Relaxed structures: Imm2 Cu2GeTe3(010) on Imm2 Cu2SnTe3(010)

1 cell of Cu2GeTe3(010) on 1 of Cu2SnTe3(010), with [100] along [100]; the film is strained by +2.6% and +1.6% in the plane and −1.6% along its normal. The learned potential PET-MAD placed the film on the substrate, for up to three pairs of terminations. DFT then relaxed up to 6 Å on each side of the interface, with the rest of the substrate held and the rest of the film rigid, and the same atoms of each slab alone.

The interface (8 Cu, 2 Ge, 2 Sn and 12 Te atoms), relaxed in r2SCAN+rVV10:
24
Lattice="4.3494 0 0 0 6.0386 0 0 0 38.4" pbc="T T F"
Te 2.164 4.525 7.393
Cu 4.34 5.583 8.101
Te 4.342 1.366 9.841
Sn 2.167 3.203 9.796
Cu 0 0.004 12.028
Te 2.175 4.703 12.147
Te 0 1.682 13.957
Cu 2.175 3.021 14.081
Sn 0.001 0.164 16.276
Te 2.176 4.345 16.289
Cu 2.178 3.029 18.505
Te 0.003 1.671 18.602
Te 2.18 4.69 20.461
Cu 0.005 0.002 20.555
Te 0.006 1.522 22.622
Ge 2.18 3.213 22.615
Cu 0.007 0.014 24.705
Te 2.181 4.686 24.771
Te 0.007 1.686 26.653
Cu 2.183 3.054 26.768
Ge 0.007 0.223 28.818
Te 2.181 4.633 28.805
Cu 2.181 2.629 30.308
Te 0.006 1.563 31.01

The slab of Imm2 Cu2SnTe3(010) alone (4 Cu, 2 Sn and 6 Te atoms), relaxed in r2SCAN+rVV10:
12
Lattice="4.3494 0 0 0 6.0386 0 0 0 25.6" pbc="T T F"
Te 2.164 4.525 7.134
Cu 4.34 5.583 7.843
Sn 2.167 3.203 9.537
Te 4.342 1.366 9.583
Cu 0 0.004 11.769
Te 2.175 4.703 11.889
Te 4.346 1.682 13.706
Cu 2.172 3.016 13.813
Te 2.171 4.373 15.995
Sn 4.346 0.187 16.056
Cu 2.169 2.557 17.727
Te 4.343 1.523 18.454

The strained slab of Imm2 Cu2GeTe3(010) alone (4 Cu, 2 Ge and 6 Te atoms), relaxed in r2SCAN+rVV10:
12
Lattice="4.3494 0 0 0 6.0386 0 0 0 24" pbc="T T F"
Te 2.18 4.583 6.722
Cu 0.005 5.641 7.379
Te 0.006 1.57 8.905
Ge 2.181 3.238 8.916
Cu 0.008 0.03 10.968
Te 2.183 4.705 11.082
Te 0.011 1.68 12.937
Cu 2.186 3.048 13.053
Ge 0.01 0.217 15.102
Te 2.184 4.627 15.089
Cu 2.184 2.623 16.592
Te 0.009 1.557 17.294
